Relaxed structures from a DFT study of an ordered monolayer of the sulfonic acid C8H18O3S (R-SO3H → RSO3* + ½ H2, R = octyl) on bare Mo(110)

They can include metastable forms, forms that only their symmetry keeps from distorting, and reference structures, such as a clean host or a free molecule. Many lattices were held, and may come from another functional. Learned potentials proposed many of the starting structures, and made any amorphous part.

A slab (8 C, 17 H, 12 Mo, 3 O and 1 S atoms), relaxed in rev-vdW-DF2 with the first 6 atoms held:
41
Lattice="0.9076 5.1342 0 -3.6304 2.5671 0 0 0 36" pbc="T T F"
Mo -1.815 1.284 1
Mo -2.723 3.851 1
Mo 0 3.851 1
Mo 0 0 3.223
Mo -0.908 2.567 3.223
Mo -1.815 5.134 3.223
Mo -2.721 3.851 5.442
Mo 0 3.851 5.444
Mo -1.813 1.283 5.458
Mo -3.614 2.557 7.602
Mo -0.915 2.562 7.621
Mo -1.815 5.146 7.628
O -1.08 2.317 9.824
O -0.092 0.074 9.86
O -1.63 5.373 9.852
S -1.26 0.898 10.235
C -1.311 0.97 12.017
H -0.062 2.718 12.102
H -1.368 6.588 12.244
H -2.822 3.781 12.399
H -0.452 5.058 12.363
C -0.139 1.743 12.616
C -0.325 1.943 14.122
H -2.763 6.31 14.25
H -1.301 2.438 14.301
H -0.394 0.959 14.627
H -1.875 4.833 14.644
C -2.852 5.339 14.778
C 0.53 3.028 16.265
H -2.81 2.259 16.395
H -0.447 3.534 16.387
H -3.199 4.626 16.793
H -1.034 5.92 16.831
C -2.011 6.431 16.936
C -2.282 6.715 18.415
H -1.973 3.387 18.549
H 0.373 4.66 18.512
H -1.123 1.907 19.039
H -2.391 5.758 18.957
C -2.097 2.423 19.071
H -2.326 2.639 20.126

A slab (8 C, 17 H, 12 Mo, 3 O and 1 S atoms), relaxed in rev-vdW-DF2 with the first 6 atoms held:
41
Lattice="0.9076 5.1342 0 -3.6304 2.5671 0 0 0 36" pbc="T T F"
Mo -1.815 1.284 1
Mo -2.723 3.851 1
Mo 0 3.851 1
Mo 0 0 3.223
Mo -0.908 2.567 3.223
Mo -1.815 5.134 3.223
Mo -1.805 1.296 5.442
Mo -0.01 3.84 5.447
Mo -2.723 3.848 5.471
Mo -1.8 5.113 7.546
Mo -0.014 0.024 7.562
Mo -0.908 2.559 7.733
O -2.957 5.067 9.531
O -2.512 2.636 9.582
S -2.557 3.903 10.42
H -1.142 0.909 11.055
O -1.321 4.139 11.128
C -0.229 1.156 11.615
H -0.329 2.169 12.041
H -2.542 6.815 12.174
C -3.513 2.668 12.664
H -2.519 2.885 13.097
H -1.019 5.046 13.333
C -0.022 5.196 13.78
H -0.96 1.043 14.294
H 0.341 3.122 14.277
C 0.246 4.092 14.804
H -2.405 6.832 15.291
H -1.816 3.772 15.369
C -0.848 3.985 15.866
H -0.409 1.94 16.431
H -0.977 4.967 16.36
C -0.578 2.916 16.926
H -2.648 2.538 17.41
H 0.366 3.152 17.454
C -1.71 2.777 17.945
H -1.883 3.754 18.431
H -0.371 5.858 18.556
C -1.442 1.715 19.011
H -0.541 1.961 19.598
H -2.286 1.628 19.714

A slab (8 C, 17 H, 12 Mo, 3 O and 1 S atoms), relaxed in rev-vdW-DF2 with the first 6 atoms held:
41
Lattice="0.9076 5.1342 0 -3.6304 2.5671 0 0 0 36" pbc="T T F"
Mo -1.815 1.284 1
Mo -2.723 3.851 1
Mo 0 3.851 1
Mo 0 0 3.223
Mo -0.908 2.567 3.223
Mo -1.815 5.134 3.223
Mo 0.002 3.854 5.441
Mo -0.91 6.415 5.441
Mo -2.724 3.851 5.457
Mo -3.622 2.573 7.628
Mo -0.922 2.579 7.596
Mo -1.815 5.125 7.629
O -0.827 2.512 9.816
O -3.479 2.831 9.856
O -2.011 4.902 9.862
S -3.3 4.259 10.234
C 0.287 1.703 12.015
H -0.254 3.793 12.046
H -0.684 1.243 12.266
H -2.541 3.591 12.351
H -2.19 6.054 12.418
C 0.417 3.109 12.597
C 0.086 3.112 14.091
H -0.937 2.709 14.236
H -0.487 5.195 14.201
H -2.873 4.979 14.626
H -2.431 7.457 14.635
C 0.172 4.49 14.744
C -0.216 4.472 16.223
H -1.247 4.079 16.323
H -1.675 1.428 16.353
H -0.004 1.093 16.815
H 0.43 3.754 16.763
C -0.131 5.839 16.9
C -0.545 5.817 18.373
H -1.971 2.797 18.521
H -1.582 5.441 18.451
H 0.081 5.087 18.917
C -1.347 2.052 19.042
H -0.309 2.423 19.024
H -1.671 2.019 20.094

A slab (16 C, 34 H, 28 Mo, 6 O and 2 S atoms), relaxed in rev-vdW-DF2 with the first 14 atoms held:
86
Lattice="-9.076 2.5671 0 -0.9076 -5.1342 0 0 0 36" pbc="T T F"
Mo -2.723 -3.851 1
Mo -9.076 -1.284 1
Mo -6.353 -1.284 1
Mo -3.63 -1.284 1
Mo -0.908 -1.284 1
Mo -7.261 1.283 1
Mo -4.538 1.284 1
Mo -7.261 -2.567 3.223
Mo -4.538 -2.567 3.223
Mo -1.815 -2.567 3.223
Mo -8.168 0 3.223
Mo -5.446 0 3.223
Mo -2.723 0 3.223
Mo 0 0 3.223
Mo -5.445 -3.85 5.466
Mo -2.735 -3.835 5.458
Mo -9.08 -1.287 5.453
Mo -6.356 -1.289 5.452
Mo -3.63 -1.281 5.453
Mo -0.904 -1.281 5.452
Mo -7.248 1.266 5.46
Mo 0 -0.002 7.536
Mo -7.294 -2.57 7.634
Mo -1.812 -2.583 7.634
Mo -4.572 -2.544 7.637
Mo -8.172 0.013 7.638
Mo -5.409 -0.022 7.627
Mo -2.691 0.004 7.63
O -5.532 0.095 9.832
O -1.95 -2.859 9.877
O -7.511 -2.806 9.883
O -4.421 -2.658 9.908
O -2.479 0.226 9.85
O -8.005 0.258 9.89
S -3.243 -3.484 10.268
S -6.71 0.891 10.261
H -6.114 -1.237 11.882
H -1.19 -0.276 11.986
C -6.622 0.861 12.038
C -3.205 -3.564 12.054
H -4.195 -3.963 12.334
H -5.685 1.399 12.256
H -1.105 -3.988 12.358
H -3.123 -2.523 12.41
H -7.462 1.47 12.408
C -2.08 -4.466 12.562
C -6.602 -0.561 12.607
H -7.639 -0.924 12.729
H -4.797 -0.303 13.755
H -5.523 -2.739 13.911
H -0.323 -1.548 13.913
C -5.85 -0.6 13.94
C -1.33 0.357 14.054
H -2.345 -0.053 14.228
H -8.359 2.343 14.469
C -5.866 -1.966 14.624
C -0.301 -0.651 14.566
H -6.26 0.158 14.632
H -2.18 -3.844 14.65
H -6.908 -2.235 14.889
H -3.941 -1.792 15.588
H -8.667 -0.45 15.802
C -4.989 -2.017 15.875
H -3.838 0.966 15.906
C -0.537 -1.083 16.014
H -1.57 -1.474 16.108
H -7.597 0.811 16.432
C -8.63 0.416 16.495
C -5.032 -3.359 16.604
H -5.291 -1.211 16.569
H -0.485 -0.2 16.68
H -6.075 -3.576 16.91
H -3.085 -3.199 17.519
H -7.973 -2.034 17.689
C -4.125 -3.407 17.834
H -2.975 -0.439 17.913
C -8.896 -0.07 17.92
H -0.858 -3.016 17.986
C -7.924 -1.162 18.365
H -6.884 -0.795 18.355
H -4.401 -2.588 18.524
C -3.273 0.392 18.572
H -8.841 0.788 18.616
H -4.294 0.181 18.932
H -8.144 -1.514 19.384
H -2.605 0.382 19.448

A slab (16 C, 34 H, 28 Mo, 6 O and 2 S atoms), relaxed in rev-vdW-DF2 with the first 14 atoms held:
86
Lattice="4.538 10.2683 0 -3.6304 2.5671 0 0 0 36" pbc="T T F"
Mo -1.815 1.284 1
Mo -2.723 3.851 1
Mo 0 3.851 1
Mo -0.908 6.418 1
Mo 1.815 6.418 1
Mo 0.908 8.985 1
Mo 3.63 8.985 1
Mo 0 0 3.223
Mo -0.908 2.567 3.223
Mo -1.815 5.134 3.223
Mo 0.908 5.134 3.223
Mo 0 7.701 3.223
Mo 2.723 7.701 3.223
Mo 1.815 10.268 3.223
Mo -0.91 6.421 5.413
Mo -2.723 3.845 5.467
Mo 0.006 3.858 5.464
Mo 1.81 6.412 5.469
Mo 0.91 8.985 5.47
Mo 3.631 8.984 5.457
Mo 2.723 11.55 5.451
Mo 0.904 5.136 7.537
Mo 0.005 0.016 7.649
Mo -0.89 2.551 7.6
Mo 2.741 7.688 7.613
Mo 1.8 10.256 7.647
Mo -1.812 5.159 7.657
Mo -0.018 7.686 7.67
O -0.964 2.627 9.804
O 2.64 7.751 9.847
O -3.405 2.807 9.922
O -1.944 4.876 9.853
O 0.197 7.916 9.887
O 1.654 9.996 9.872
S -2.11 3.449 10.253
S 1.482 8.571 10.263
H 0.184 3.764 11.815
C -1.95 3.489 12.029
C 1.494 8.56 12.048
H 3.635 8.834 12.113
H -0.704 5.248 12.161
H -1.982 2.433 12.347
H 1.437 7.492 12.322
H -2.842 4.003 12.422
C -0.641 4.178 12.424
H 0.558 9.052 12.363
H 2.711 10.312 12.36
C 2.738 9.238 12.616
H 1.805 4.322 13.671
C -0.324 4.009 13.91
H 0.905 5.778 14.118
C 2.846 9.048 14.132
H -0.261 2.93 14.156
H 1.351 11.924 14.199
C 0.984 4.691 14.318
H 2.882 7.965 14.364
H -0.506 0.549 14.506
H -1.155 4.408 14.525
H 1.933 9.435 14.628
C 4.079 9.731 14.721
H -0.155 7.36 15.571
C 1.344 4.467 15.786
H 1.42 3.379 15.98
H 2.565 6.236 16.035
H -1.776 2.15 16.213
C -0.985 7.713 16.215
C 0.624 12.087 16.224
H 0.516 4.828 16.426
H 0.678 11.001 16.434
H -2.729 3.593 16.581
C -2.664 2.504 16.775
H 3.359 9.891 16.76
H 1.512 7.846 17.479
C -0.629 7.467 17.682
H -0.542 6.377 17.854
H 0.572 9.256 18.022
C 0.664 8.16 18.111
H -0.285 2.651 18.249
C -2.435 2.272 18.269
H 2.166 5.241 18.321
H 2.187 11.454 18.46
H -1.27 4.077 18.651
H -3.323 2.614 18.833
C -1.187 2.985 18.79
H 0.922 7.932 19.156
H -1.026 2.797 19.862

A slab (16 C, 34 H, 28 Mo, 6 O and 2 S atoms), relaxed in rev-vdW-DF2 with the first 14 atoms held:
86
Lattice="-9.076 2.5671 0 -0.9076 -5.1342 0 0 0 36" pbc="T T F"
Mo -2.723 -3.851 1
Mo -9.076 -1.284 1
Mo -6.353 -1.284 1
Mo -3.63 -1.284 1
Mo -0.908 -1.284 1
Mo -7.261 1.283 1
Mo -4.538 1.284 1
Mo -7.261 -2.567 3.223
Mo -4.538 -2.567 3.223
Mo -1.815 -2.567 3.223
Mo -8.168 0 3.223
Mo -5.446 0 3.223
Mo -2.723 0 3.223
Mo 0 0 3.223
Mo -7.257 1.292 5.443
Mo -4.524 1.271 5.446
Mo -2.725 -3.85 5.463
Mo -9.092 -1.268 5.453
Mo -6.355 -1.285 5.458
Mo -3.632 -1.289 5.479
Mo -0.912 -1.281 5.456
Mo -7.24 -2.57 7.537
Mo -1.825 -2.572 7.645
Mo -8.176 -0.027 7.626
Mo -2.727 -0.011 7.638
Mo -5.491 0.054 7.625
Mo -9.063 2.548 7.613
Mo -4.527 -2.547 7.65
O -9.745 -2.447 9.845
O -8.237 -0.452 9.815
O -2.927 -0.209 9.832
O -4.44 -2.217 9.904
O -5.382 0.061 9.888
O -1.614 -2.729 9.952
S -9.536 -1.033 10.265
S -4.228 -0.79 10.27
H -3.819 -4.122 11.967
C -9.354 -1.136 12.04
H -8.063 0.583 12.019
C -4.11 -0.772 12.051
H -8.63 -1.959 12.17
H -3.342 -1.534 12.265
H -1.251 -4.037 12.437
H -5.08 -1.132 12.433
H -5.467 -3.841 12.542
C -3.706 0.593 12.609
H -0.574 -1.669 12.743
C -8.837 0.151 12.678
H -2.782 -2.963 13.919
H -7.467 -0.918 13.956
H -6.846 1.523 14.007
H -2.413 -0.304 14.084
C -8.237 -0.128 14.059
C -3.204 0.472 14.052
C -3.539 -3.363 14.621
H -4.333 -2.594 14.681
H -9.008 -0.547 14.736
H -4.013 0.103 14.711
C -7.596 1.099 14.705
H -8.359 1.889 14.85
H -1.56 -1.845 15.843
H -2.101 -4.321 15.915
H -6.179 -0.024 15.888
C -2.89 -3.547 15.994
H -6.384 -2.741 15.974
C -6.922 0.784 16.04
C -2.281 -2.269 16.569
H -3.636 -3.952 16.705
C -7.14 -3.145 16.677
H -3.072 -1.502 16.686
H -7.672 0.374 16.744
H -7.878 -2.332 16.826
H -0.774 -3.234 17.78
H -0.266 -0.739 17.796
C -1.577 -2.482 17.91
H -4.832 0.846 17.862
C -6.467 -3.467 18.012
H -4.991 -1.861 17.957
C -0.991 -1.196 18.491
H -2.29 -2.924 18.63
C -5.766 -2.261 18.633
H -1.781 -0.45 18.678
H -6.317 1.274 18.714
H -6.481 -1.446 18.831
H -0.471 -1.38 19.444
H -5.279 -2.518 19.587

A slab (8 C, 17 H, 16 Mo, 3 O and 1 S atoms), relaxed in rev-vdW-DF2 with the first 8 atoms held:
45
Lattice="-5.4456 0 0 -0.9076 -5.1342 0 0 0 36" pbc="T T F"
Mo -5.446 -3.851 1
Mo -2.723 -3.851 1
Mo -3.63 -1.284 1
Mo -0.908 -1.284 1
Mo -4.538 -2.567 3.223
Mo -1.815 -2.567 3.223
Mo -2.723 0 3.223
Mo 0 0 3.223
Mo -5.441 -3.855 5.472
Mo -2.707 -3.862 5.468
Mo -3.638 -1.29 5.453
Mo -0.919 -1.269 5.451
Mo -4.562 -2.552 7.549
Mo -3.62 -5.114 7.649
Mo -1.836 -2.565 7.631
Mo -5.392 -0.045 7.66
O -1.988 -2.789 9.833
O -3.491 -4.797 9.856
O -1.032 -5.059 9.979
S -2.195 -4.197 10.287
H -3.396 -2.16 11.721
C -2.364 -4.023 12.057
H -4.466 -3.521 12.076
H -1.393 -3.64 12.411
C -3.509 -3.051 12.365
H -2.524 -5.034 12.467
H -4.358 -0.666 13.36
C -3.54 -2.608 13.828
H -5.577 -1.865 13.803
H -2.538 -2.238 14.12
C -4.564 -1.497 14.065
H -3.753 -3.468 14.492
H -0.781 -4.126 15.01
H -1.133 -0.154 15.446
C -4.57 -0.963 15.497
C -1.019 -4.95 15.713
H -3.551 -0.618 15.761
H -4.801 -1.786 16.201
H -1.781 -2.417 16.668
C -1.022 -4.408 17.142
H -3.041 -3.582 17.125
C -2.009 -3.259 17.342
H -5.447 -4.073 17.404
H -0.352 -0.096 17.842
H -1.989 -2.878 18.375

A slab (8 C, 17 H, 16 Mo, 3 O and 1 S atoms), relaxed in rev-vdW-DF2 with the first 8 atoms held:
45
Lattice="5.4456 0 0 -1.8152 5.1342 0 0 0 36" pbc="T T F"
Mo 0.908 1.284 1
Mo 3.63 1.284 1
Mo 0 3.851 1
Mo 2.723 3.851 1
Mo 0 0 3.223
Mo 2.723 0 3.223
Mo -0.908 2.567 3.223
Mo 1.815 2.567 3.223
Mo 0.924 1.274 5.42
Mo 3.631 1.288 5.478
Mo -0.001 3.848 5.478
Mo 2.708 3.863 5.463
Mo -0.873 2.543 7.53
Mo 2.667 0.047 7.652
Mo 1.824 2.576 7.661
Mo 3.63 5.115 7.653
O 3.489 4.833 9.849
O 2 2.818 9.876
O 1.031 5.09 9.949
S 2.192 4.238 10.287
H 4.183 3.057 11.671
C 2.368 4.176 12.063
H 4.504 0.057 12.346
H 2.914 2.124 12.473
C 3.405 3.114 12.454
H 1.369 3.983 12.485
H 0.302 2.105 13.372
H -0.829 4.385 13.707
C 4.079 3.42 13.792
C -0.385 2.326 14.216
H 4.503 1.387 14.402
H 3.32 3.564 14.585
H 2.091 1.358 15.018
H 0.994 3.621 15.264
C 0.437 2.683 15.455
C 1.417 1.585 15.868
H 0.859 0.649 16.068
H -0.244 2.905 16.299
H 3.911 0.592 16.654
H 2.807 2.881 16.9
C 2.255 1.943 17.097
C 3.235 0.837 17.491
H 0.885 5.046 17.762
H 1.581 2.161 17.946
H 3.858 1.129 18.351

A slab (8 C, 17 H, 16 Mo, 3 O and 1 S atoms), relaxed in rev-vdW-DF2 with the first 8 atoms held:
45
Lattice="-5.4456 0 0 -0.9076 -5.1342 0 0 0 36" pbc="T T F"
Mo -5.446 -3.851 1
Mo -2.723 -3.851 1
Mo -3.63 -1.284 1
Mo -0.908 -1.284 1
Mo -4.538 -2.567 3.223
Mo -1.815 -2.567 3.223
Mo -2.723 0 3.223
Mo 0 0 3.223
Mo -5.429 -3.862 5.467
Mo -2.719 -3.854 5.471
Mo -3.643 -1.268 5.452
Mo -0.916 -1.29 5.453
Mo -1.843 -2.552 7.545
Mo -6.345 -5.116 7.644
Mo -4.555 -2.566 7.634
Mo -2.67 -0.042 7.661
O -6.219 -4.803 9.832
O -4.722 -2.793 9.857
O -3.762 -5.065 9.978
S -4.928 -4.207 10.287
H -1.599 -3.132 11.617
C -5.156 -4.086 12.056
H -5.789 -2.022 12.159
C -0.774 -3.021 12.345
H -5.47 -5.091 12.381
H -4.175 -3.856 12.502
H -3.106 -1.979 13.201
C -1.348 -3.107 13.758
H -1.836 -4.092 13.894
C -2.364 -1.995 14.024
H -1.851 -1.014 13.975
H -5.985 -3.063 14.513
H -4.851 -1.01 14.806
H -3.599 -3.108 15.408
C -3.084 -2.127 15.365
C -4.099 -1.015 15.62
H -3.59 -0.033 15.563
H -2.342 -2.143 16.185
H -1.154 -0.014 16.416
H -5.31 -2.123 17.022
C -4.811 -1.138 16.967
H -0.809 -4.173 17.213
C -0.388 -0.028 17.209
H -4.058 -1.135 17.777
H -0.903 -0.15 18.174
